Relaxed structures: I4/mcm Nb5Si3(100) on Fm-3m HfN(100)

2 cells of Nb5Si3(100) on 10 of HfN(100), with [001] along [01-2]; the film is strained by +0.6% and −0.1% in the plane and +0.0% along its normal. The learned potential PET-MAD placed the film on the substrate, for up to three pairs of terminations. DFT then relaxed up to 6 Å on each side of the interface, with the rest of the substrate held and the rest of the film rigid, and the same atoms of each slab alone.

The strained slab of I4/mcm Nb5Si3(100) alone (60 Nb and 36 Si atoms), relaxed in r2SCAN+rVV10:
96
Lattice="3.192 9.5759 0 -9.5759 3.192 0 0 0 26.88" pbc="T T F"
Si -6.005 2.924 6.465
Si -2.271 4.34 6.467
Si -4.409 7.712 6.465
Si -0.675 9.128 6.467
Nb 0.181 3.523 7.141
Nb -8.458 3.743 7.141
Nb 1.777 8.311 7.141
Nb -6.862 8.531 7.141
Nb -3.762 2.176 7.493
Nb -4.516 5.088 7.494
Nb -2.166 6.965 7.493
Nb -2.92 9.876 7.494
Si -1.265 1.345 8.1
Si -7.013 5.92 8.104
Si 0.331 6.133 8.1
Si -5.417 10.708 8.104
Nb -6.682 3.15 9.026
Nb -1.595 4.114 9.026
Nb -5.086 7.938 9.025
Nb 0.001 8.902 9.026
Si -4.139 3.632 9.702
Si -3.341 6.026 9.702
Si -2.543 8.42 9.702
Si -1.745 10.814 9.702
Nb 0.648 2.036 9.808
Nb 1.446 4.431 9.808
Nb 2.244 6.824 9.808
Nb 3.042 9.219 9.808
Nb -2.453 1.74 10.54
Nb -5.824 5.524 10.541
Nb -0.857 6.528 10.54
Nb -4.228 10.312 10.541
Si -7.748 3.504 11.434
Si -0.53 3.76 11.434
Si -6.152 8.292 11.434
Si 1.066 8.547 11.434
Nb -5.271 2.68 11.957
Nb -3.006 4.585 11.957
Nb -3.675 7.468 11.957
Nb -1.41 9.373 11.957
Nb -0.484 1.084 12.576
Nb 1.112 5.872 12.576
Nb -7.795 6.179 12.576
Nb -6.199 10.967 12.576
Si -2.963 1.913 13.124
Si -5.315 5.352 13.126
Si -1.367 6.7 13.124
Si -3.719 10.14 13.126
Nb -7.233 3.334 14.01
Nb -1.047 3.932 14.009
Nb -5.637 8.122 14.01
Nb 0.549 8.719 14.009
Si 0.649 2.038 14.774
Nb -4.139 3.633 14.775
Si 1.447 4.433 14.774
Nb -3.341 6.026 14.775
Si 2.245 6.826 14.774
Nb -2.543 8.421 14.775
Si 3.043 9.221 14.774
Nb -1.745 10.814 14.775
Nb -1.845 1.538 15.54
Nb -6.435 5.729 15.54
Nb -0.249 6.326 15.54
Nb -4.839 10.517 15.54
Si -6.103 2.955 16.435
Si -2.175 4.304 16.434
Si -4.507 7.743 16.435
Si -0.579 9.092 16.434
Nb 0.317 3.479 16.949
Nb -8.59 3.789 16.947
Nb 1.913 8.267 16.949
Nb -6.994 8.577 16.947
Nb -3.817 2.195 17.635
Nb -4.46 5.069 17.636
Nb -2.221 6.983 17.635
Nb -2.864 9.857 17.636
Si -1.318 1.363 18.081
Si -6.954 5.905 18.081
Si 0.278 6.151 18.081
Si -5.358 10.693 18.081
Nb -6.618 3.132 19.021
Nb -1.652 4.135 19.018
Nb -5.022 7.92 19.021
Nb -0.056 8.923 19.018
Nb 0.652 2.04 19.706
Nb 1.452 4.435 19.709
Nb 2.248 6.828 19.706
Nb 3.048 9.223 19.709
Si -4.134 3.633 19.934
Si -3.339 6.025 19.931
Si -2.538 8.421 19.934
Si -1.743 10.813 19.931
Nb -2.331 1.697 20.355
Nb -5.944 5.565 20.356
Nb -0.735 6.485 20.355
Nb -4.348 10.353 20.356
